Relaxed structures from a DFT study of Si on Ga's site at the As core of the 90° Shockley partial in GaAs (F-43m)

They can include metastable forms and reference structures, such as a clean host or a free molecule. Learned potentials proposed many of the starting structures, and made any amorphous part.

The defect in the dipole's cell (As288Ga287Si, charge -2, net moment 1 μB), relaxed in r2SCAN:
576
Lattice="19.6274 -19.6999 0.0151 21.968 19.6999 -0.0305 0 0 16.0337" pbc="T T T"
As 20.432 -16.826 0.016
Ga 22.72 -15.994 0.011
Ga 17.996 -12.719 0.009
As 10.984 -10.271 0.013
As 17.972 -10.256 0.004
Ga 20.293 -9.435 0.002
As 20.336 -6.975 0.003
Ga 29.52 -6.189 0.005
Ga 8.605 -6.121 0.009
Ga 22.657 -6.146 0
As 8.515 -3.662 0.012
As 22.789 -3.686 0.001
Ga 3.828 -2.865 0.012
Ga 18.199 -2.871 0
Ga 25.118 -2.852 -0.007
As 18.538 -0.426 0.002
Ga 1.145 0.417 0.038
Ga 20.863 0.418 -0.006
As 35.444 2.8 -0.013
As 21.132 2.87 -0.009
Ga 30.579 3.591 0.013
Ga 37.754 3.691 -0.01
Ga 16.635 3.756 -0.008
As 30.602 6.085 0.002
As 16.707 6.189 -0.01
As 23.576 6.164 -0.013
Ga 32.942 6.932 -0.011
Ga 19.001 6.993 -0.013
Ga 25.906 6.982 -0.015
As 19.028 9.436 -0.015
As 25.948 9.442 -0.015
Ga 14.441 10.199 -0.01
Ga 21.324 10.265 -0.017
Ga 28.275 10.263 -0.012
As 14.427 12.627 0.007
As 21.294 12.716 -0.02
As 28.254 12.727 -0.019
Ga 23.594 13.545 -0.02
As 23.496 15.997 -0.024
Ga 31.89 -3.033 0.138
As 3.481 -0.413 0.085
Ga 7.918 0.401 0.053
Ga 13.884 0.621 0.267
As 32.455 -0.615 0.542
Ga 11.643 0.613 1.301
As 12.248 -3.574 1.847
As 34.74 -0.606 1.779
Ga 12.184 -6.059 1.938
As 10.966 2.935 1.89
Ga 8.704 7.027 1.94
As 16.969 -16.833 2.023
Ga 19.273 -15.995 2.021
As 19.165 -13.539 2.013
As 26.048 -13.496 1.984
Ga 14.456 -12.78 2.013
Ga 21.472 -12.714 2.008
As 14.461 -10.287 2.005
As 21.447 -10.256 2.004
As 28.309 -10.24 1.983
Ga 30.614 -9.474 1.998
Ga 9.822 -9.403 2.02
Ga 16.796 -9.448 2.01
Ga 23.751 -9.418 2.003
As 16.845 -6.975 2.015
As 23.793 -6.963 2.002
As 30.612 -7.045 2.008
As 9.836 -6.907 2.009
Ga 32.923 -6.332 2.049
Ga 19.184 -6.156 2.008
Ga 26.103 -6.141 1.997
As 5.04 -3.671 2.023
As 19.32 -3.695 2.014
As 26.22 -3.679 2
Ga 35.134 -3.031 1.967
Ga 21.663 -2.856 2.002
Ga 28.548 -2.902 2.02
Ga 14.689 -2.813 1.975
As 21.993 -0.409 1.992
As 28.901 -0.412 1.976
Ga 17.497 0.41 2.026
Ga 24.361 0.426 1.956
Ga 39.286 0.413 1.99
As 4.242 2.875 1.999
As 17.71 2.869 1.995
As 24.621 2.878 1.978
Ga 34.159 3.497 2.003
Ga 20.012 3.7 1.997
Ga 26.984 3.679 1.976
Ga 6.493 3.761 1.958
Ga 13.208 3.826 1.961
As 34.085 6.021 1.989
As 27.078 6.148 1.98
As 13.268 6.244 1.991
As 20.124 6.155 1.993
Ga 15.575 6.989 1.996
Ga 22.433 6.988 1.992
Ga 29.426 6.953 1.999
As 15.585 9.42 2.001
As 22.474 9.445 1.99
As 29.461 9.437 1.989
Ga 17.877 10.239 1.989
Ga 24.789 10.273 1.99
As 17.845 12.679 1.983
As 24.77 12.733 1.988
Ga 20.127 13.521 1.982
Ga 27.088 13.568 1.991
As 20.028 15.97 1.973
Ga 22.301 16.814 1.975
As 21.981 19.271 1.988
As 32.908 -3.927 2.12
Ga 7.358 -2.792 2.06
As 15.209 -0.401 2.054
Ga 4.669 0.427 2.071
As 31.648 2.706 2.079
As 7.051 -0.337 2.201
Si 31.167 0.323 2.276
As 11.757 -0.362 3.628
Ga 11.198 -2.753 3.907
As 38.121 -0.454 3.938
As 14.281 2.872 3.949
Ga 9.857 3.81 3.919
As 9.847 6.241 3.934
As 20.44 -16.826 4.02
Ga 22.73 -15.99 4.02
As 15.653 -13.582 4.016
As 22.624 -13.536 4.011
Ga 17.978 -12.74 4.014
Ga 24.915 -12.701 4.003
As 10.981 -10.289 4.017
As 17.966 -10.276 4.009
As 24.885 -10.248 4.003
Ga 13.3 -9.41 4
Ga 20.287 -9.446 4.007
Ga 27.182 -9.426 3.992
As 20.337 -6.986 4.005
As 27.206 -6.981 4.003
As 13.327 -6.915 3.977
Ga 29.511 -6.198 4.013
Ga 15.682 -6.12 4.015
Ga 22.655 -6.145 4.003
Ga 8.681 -6.009 4.019
As 29.582 -3.755 4.031
As 36.257 -3.785 4.001
As 15.782 -3.651 4.024
As 22.79 -3.69 4.001
As 8.711 -3.499 4.026
Ga 3.796 -2.877 4.014
Ga 18.165 -2.854 4.011
Ga 25.114 -2.855 4.005
As 3.457 -0.422 4.017
As 25.43 -0.406 3.982
Ga 35.706 0.288 4.022
Ga 1.135 0.416 4.003
Ga 14.054 0.397 4.041
Ga 20.863 0.418 4.015
Ga 27.767 0.435 4.011
As 35.377 2.754 4.009
As 21.145 2.87 3.995
As 28.101 2.873 4.011
As 7.575 3.002 3.986
Ga 16.576 3.686 3.993
Ga 23.476 3.705 3.99
Ga 37.704 3.651 3.99
As 16.68 6.14 3.999
As 30.575 6.106 4.012
As 23.591 6.166 3.99
Ga 32.931 6.907 4.001
Ga 12.137 7.029 3.992
Ga 18.979 6.965 3.997
Ga 25.922 6.99 3.989
As 19.012 9.415 3.995
As 12.133 9.454 3.995
As 25.97 9.459 3.988
Ga 14.447 10.201 4.015
Ga 21.311 10.251 3.994
Ga 28.304 10.298 3.993
As 14.433 12.62 4.039
As 21.279 12.704 3.99
As 28.314 12.783 3.988
Ga 16.7 13.481 3.99
Ga 23.578 13.532 3.988
As 23.47 15.985 3.983
Ga 18.869 16.801 3.973
Ga 31.856 -2.916 4.09
As 32.301 -0.507 4.143
As 18.516 -0.409 4.068
Ga 30.494 3.628 4.084
Ga 8.083 0.614 4.286
Ga 10.318 0.606 5.324
As 10.942 2.931 5.9
As 16.947 -16.85 6.02
Ga 19.255 -16.01 6.02
As 19.155 -13.55 6.018
As 26.046 -13.496 6.019
Ga 14.45 -12.774 6.016
Ga 21.464 -12.723 6.015
As 14.462 -10.285 5.999
As 21.438 -10.263 6.012
As 28.314 -10.245 5.992
Ga 16.796 -9.455 6.01
Ga 30.613 -9.456 6.009
Ga 9.82 -9.411 6.019
Ga 23.742 -9.424 6.003
As 16.849 -6.987 6.003
As 23.779 -6.971 6.008
As 30.615 -7.029 6.017
As 9.834 -6.914 6.02
Ga 32.91 -6.25 6.041
Ga 19.185 -6.165 6.006
Ga 12.18 -6.063 6
Ga 26.088 -6.148 6.006
As 5.013 -3.701 6.008
As 19.319 -3.707 6.001
As 26.196 -3.695 6.013
As 12.235 -3.573 5.998
Ga 21.658 -2.868 6
Ga 28.506 -2.878 6.025
Ga 35.167 -2.933 6.02
Ga 7.318 -2.813 6.008
As 34.709 -0.566 6.037
As 21.979 -0.42 6.002
As 28.825 -0.438 6.02
Ga 24.3 0.435 5.984
Ga 39.256 0.39 5.962
As 4.236 2.879 6.011
As 17.69 2.863 6.003
As 24.598 2.883 6.003
Ga 34.111 3.51 6.025
Ga 13.232 3.722 5.963
Ga 20.007 3.686 5.997
Ga 26.948 3.71 6.017
Ga 6.498 3.763 6.014
As 34.091 6.032 6.002
As 20.121 6.145 5.999
As 13.257 6.171 5.98
As 27.065 6.169 6.003
Ga 8.709 7.017 5.954
Ga 15.556 6.967 6.005
Ga 22.433 6.976 5.996
Ga 29.417 6.961 6.019
As 15.578 9.406 6.02
As 22.472 9.433 5.995
As 29.456 9.442 6.002
Ga 17.871 10.233 5.999
Ga 24.786 10.258 5.993
As 17.84 12.675 5.999
As 24.759 12.716 5.989
Ga 20.121 13.527 5.994
Ga 27.074 13.545 5.986
As 20.021 15.978 5.987
Ga 22.297 16.822 5.987
As 21.995 19.28 5.978
As 32.92 -3.84 6.075
Ga 14.645 -2.786 6.051
As 6.764 -0.402 6.088
Ga 4.484 0.414 6.051
Ga 17.321 0.417 6.066
As 31.667 2.76 6.071
As 14.928 -0.333 6.192
Ga 31.203 0.301 6.162
As 10.209 -0.387 7.63
Ga 10.824 -2.777 7.906
Ga 9.873 3.78 7.919
As 20.429 -16.831 8.025
Ga 22.717 -15.998 8.023
As 15.659 -13.564 8.02
As 22.621 -13.54 8.018
Ga 17.98 -12.73 8.021
Ga 24.902 -12.676 8.01
As 10.977 -10.28 8.026
As 17.962 -10.266 8.018
As 24.877 -10.233 8.009
Ga 13.308 -9.438 8.005
Ga 20.282 -9.443 8.015
Ga 27.18 -9.429 7.995
As 13.356 -6.959 7.982
As 20.323 -6.984 8.016
As 27.2 -6.987 8.006
Ga 15.704 -6.151 8.01
Ga 22.64 -6.153 8.012
Ga 29.503 -6.197 8.017
Ga 8.604 -6.122 8.024
As 29.569 -3.761 8.021
As 36.249 -3.798 8.028
As 8.515 -3.663 8.027
As 15.835 -3.692 8.005
As 22.759 -3.697 8.014
Ga 3.824 -2.867 8.025
Ga 18.195 -2.875 8.01
Ga 25.076 -2.86 8.006
As 18.532 -0.43 8.009
As 25.351 -0.409 8.005
As 38.225 -0.45 7.994
Ga 35.875 0.292 7.977
Ga 1.13 0.411 8.04
Ga 20.854 0.417 7.995
Ga 27.674 0.425 7.967
As 35.403 2.755 8.004
As 7.631 2.883 7.993
As 21.131 2.867 8.008
As 28.098 2.861 8.015
As 14.358 3.004 8
Ga 23.46 3.704 8.011
Ga 37.703 3.67 7.993
Ga 16.64 3.753 8.008
As 30.571 6.107 8.032
As 9.841 6.216 7.953
As 16.71 6.187 8.01
As 23.579 6.161 8.007
Ga 32.924 6.917 8.003
Ga 12.138 6.998 7.98
Ga 19.004 6.993 8.004
Ga 25.908 6.982 8.013
As 12.135 9.428 7.986
As 19.027 9.437 8.005
As 25.947 9.442 8.005
Ga 14.432 10.23 8.019
Ga 21.324 10.264 8
Ga 28.277 10.257 8.011
As 14.406 12.663 8.042
As 21.29 12.716 7.997
As 28.255 12.722 7.999
Ga 16.694 13.478 8.008
Ga 23.591 13.543 7.995
As 23.49 15.996 7.989
Ga 18.862 16.797 7.998
Ga 31.861 -2.963 8.092
As 3.471 -0.415 8.093
Ga 7.919 0.4 8.068
Ga 30.507 3.623 8.063
As 32.233 -0.574 8.238
Ga 13.89 0.621 8.282
Ga 11.647 0.613 9.316
As 12.249 -3.573 9.863
As 34.679 -0.517 9.918
As 10.968 2.936 9.906
As 16.965 -16.834 10.019
Ga 19.266 -15.998 10.026
As 19.162 -13.542 10.022
As 26.048 -13.499 9.998
Ga 14.457 -12.768 10.026
Ga 21.467 -12.72 10.02
As 14.463 -10.279 10.018
As 21.437 -10.264 10.017
As 28.312 -10.244 9.994
Ga 30.624 -9.483 10.003
Ga 9.821 -9.403 10.033
Ga 16.796 -9.445 10.025
Ga 23.739 -9.431 10.017
As 30.621 -7.059 10.005
As 16.841 -6.974 10.03
As 23.77 -6.98 10.015
As 9.836 -6.906 10.024
Ga 19.177 -6.159 10.024
Ga 26.076 -6.166 10.008
Ga 12.184 -6.059 9.952
As 5.04 -3.67 10.037
As 19.304 -3.699 10.031
As 26.168 -3.714 10.006
Ga 21.64 -2.863 10.019
Ga 28.472 -2.909 10.004
Ga 35.135 -2.899 10.015
Ga 14.691 -2.814 9.99
As 28.715 -0.457 9.964
As 21.917 -0.411 10.028
Ga 17.503 0.406 10.043
Ga 24.246 0.435 10.007
Ga 39.303 0.412 9.993
As 4.24 2.873 10.012
As 17.711 2.864 10.013
As 24.602 2.879 10.019
Ga 34.142 3.521 10.005
Ga 20.013 3.695 10.016
Ga 26.971 3.691 10.029
Ga 6.492 3.759 9.972
Ga 13.21 3.827 9.977
As 34.093 6.04 10.001
As 13.268 6.246 10.006
As 20.127 6.151 10.009
As 27.071 6.156 10.021
Ga 29.425 6.948 10.043
Ga 8.705 7.025 9.953
Ga 15.573 6.994 10.012
Ga 22.435 6.986 10.011
As 15.582 9.429 10.018
As 22.476 9.443 10.007
As 29.461 9.434 10.02
Ga 17.877 10.24 10.012
Ga 24.789 10.275 10.008
As 17.845 12.68 10.011
As 24.77 12.734 10.003
Ga 20.126 13.524 10.002
Ga 27.089 13.568 10.008
As 20.03 15.971 9.996
Ga 22.303 16.813 9.993
As 21.994 19.269 10.003
Ga 32.9 -6.229 10.075
As 32.881 -3.801 10.135
Ga 7.359 -2.792 10.074
As 15.212 -0.402 10.071
Ga 4.665 0.425 10.08
As 31.688 2.733 10.068
As 7.048 -0.337 10.215
Ga 31.057 0.305 10.187
As 11.759 -0.362 11.645
Ga 11.2 -2.753 11.924
Ga 27.65 0.394 11.948
Ga 35.843 0.377 11.864
Ga 9.857 3.811 11.935
As 20.435 -16.826 12.031
Ga 22.726 -15.996 12.033
As 15.678 -13.55 12.025
As 22.617 -13.544 12.025
Ga 17.996 -12.724 12.026
Ga 24.908 -12.717 12.017
As 10.983 -10.276 12.032
As 17.973 -10.264 12.024
As 24.868 -10.27 12.017
Ga 27.165 -9.466 12.004
Ga 13.305 -9.4 12.014
Ga 20.291 -9.443 12.023
As 20.332 -6.985 12.023
As 27.167 -7.034 12.011
As 13.328 -6.908 11.993
Ga 29.476 -6.31 12.005
Ga 22.645 -6.152 12.019
Ga 15.684 -6.116 12.033
Ga 8.683 -6.008 12.036
As 29.478 -3.9 11.989
As 36.256 -3.759 12.013
As 22.765 -3.698 12.019
As 15.781 -3.649 12.044
As 8.712 -3.498 12.041
Ga 3.802 -2.876 12.03
Ga 18.164 -2.855 12.035
Ga 25.081 -2.87 12.009
As 3.465 -0.42 12.033
As 25.339 -0.418 12.01
As 38.201 -0.432 11.987
Ga 1.146 0.419 12.016
As 28.136 2.827 12.029
As 35.43 2.827 12.002
As 14.28 2.872 11.967
As 21.137 2.87 12.023
As 7.574 3.003 12.002
Ga 16.576 3.682 12.009
Ga 23.465 3.71 12.019
Ga 37.745 3.688 11.991
As 16.68 6.136 12.011
As 9.847 6.243 11.95
As 23.588 6.17 12.016
Ga 32.939 6.925 12.005
Ga 12.138 7.031 12.009
Ga 18.98 6.959 12.012
Ga 25.917 7.002 12.015
As 19.017 9.408 12.01
As 12.133 9.457 12.011
As 25.969 9.468 12.011
Ga 14.441 10.223 12.024
Ga 21.313 10.25 12.01
Ga 28.305 10.302 12.016
As 14.425 12.652 12.041
As 21.285 12.703 12.005
As 28.315 12.786 12.008
Ga 16.699 13.5 12.012
Ga 23.582 13.534 12.004
As 23.477 15.987 11.999
Ga 18.878 16.814 11.996
Ga 31.705 -3.025 12.148
As 18.503 -0.41 12.101
Ga 14.056 0.396 12.059
Ga 20.843 0.42 12.063
Ga 30.575 3.573 12.074
As 30.595 6.074 12.056
Ga 8.081 0.615 12.3
As 31.198 -0.624 12.6
Ga 10.317 0.605 13.339
As 28.928 -0.601 13.775
As 34.862 -0.467 13.912
As 10.94 2.932 13.917
As 16.965 -16.831 14.036
Ga 19.27 -16 14.039
As 19.162 -13.542 14.035
As 26.044 -13.497 14.036
Ga 14.507 -12.715 14.028
Ga 21.468 -12.722 14.033
As 21.436 -10.265 14.03
As 14.487 -10.244 14.017
As 28.314 -10.247 14.01
Ga 30.617 -9.463 14.033
Ga 9.822 -9.407 14.037
Ga 16.817 -9.43 14.027
Ga 23.738 -9.436 14.021
As 16.86 -6.969 14.023
As 23.768 -6.985 14.024
As 30.615 -7.035 14.034
As 9.835 -6.912 14.038
Ga 19.195 -6.155 14.028
Ga 26.075 -6.185 14.018
Ga 12.181 -6.061 14.019
As 5.015 -3.696 14.026
As 19.326 -3.699 14.026
As 26.153 -3.739 14.018
As 12.235 -3.571 14.017
Ga 28.458 -2.997 13.976
Ga 21.665 -2.864 14.029
Ga 35.11 -2.932 13.999
Ga 7.32 -2.812 14.025
As 21.991 -0.416 14.045
Ga 24.316 0.436 14.036
Ga 39.319 0.417 13.985
As 4.232 2.88 14.028
As 17.684 2.863 14.023
As 24.611 2.884 14.022
Ga 13.229 3.724 13.98
Ga 20 3.687 14.02
Ga 26.969 3.702 13.997
Ga 34.251 3.672 14.025
Ga 6.496 3.762 14.031
As 20.118 6.144 14.018
As 34.155 6.139 14.014
As 13.255 6.174 13.999
As 27.072 6.163 14.018
Ga 8.709 7.014 13.973
Ga 15.555 6.964 14.013
Ga 22.427 6.98 14.015
Ga 29.427 6.953 14.035
As 15.58 9.402 14.019
As 22.471 9.436 14.013
As 29.461 9.437 14.022
Ga 17.874 10.226 14.01
Ga 24.784 10.265 14.012
As 17.852 12.668 14.002
As 24.761 12.721 14.008
Ga 20.131 13.526 14.007
Ga 27.075 13.551 14.004
As 20.037 15.978 13.999
Ga 22.313 16.823 14.005
As 22.033 19.285 14.007
Ga 32.915 -6.267 14.063
As 32.885 -3.836 14.102
Ga 14.645 -2.785 14.071
As 6.765 -0.4 14.106
Ga 4.486 0.416 14.071
Ga 17.315 0.418 14.095
As 31.914 2.812 14.097
As 14.924 -0.333 14.215
Ga 32.598 0.426 14.293
As 10.207 -0.387 15.647
Ga 10.823 -2.777 15.924
Ga 27.948 0.425 15.913
Ga 35.936 0.355 15.918
Ga 9.871 3.78 15.938
As 15.676 -13.546 16.04
As 22.624 -13.536 16.039
Ga 24.905 -12.672 16.029
As 24.883 -10.228 16.028
Ga 13.316 -9.43 16.027
Ga 27.187 -9.422 16.014
As 13.36 -6.953 16.003
As 27.212 -6.976 16.024
Ga 15.708 -6.146 16.031
As 36.257 -3.793 15.987
As 15.838 -3.688 16.026
As 29.573 -3.734 16.024
As 25.538 -0.412 15.975
As 38.251 -0.443 15.997
As 7.629 2.884 16.012
As 28.17 2.868 15.98
As 14.354 3.004 16.017
Ga 23.461 3.709 16.019
As 9.84 6.216 15.973
Ga 12.136 6.999 16.002
As 12.133 9.431 16.013
Ga 16.705 13.468 16
Ga 18.876 16.794 16
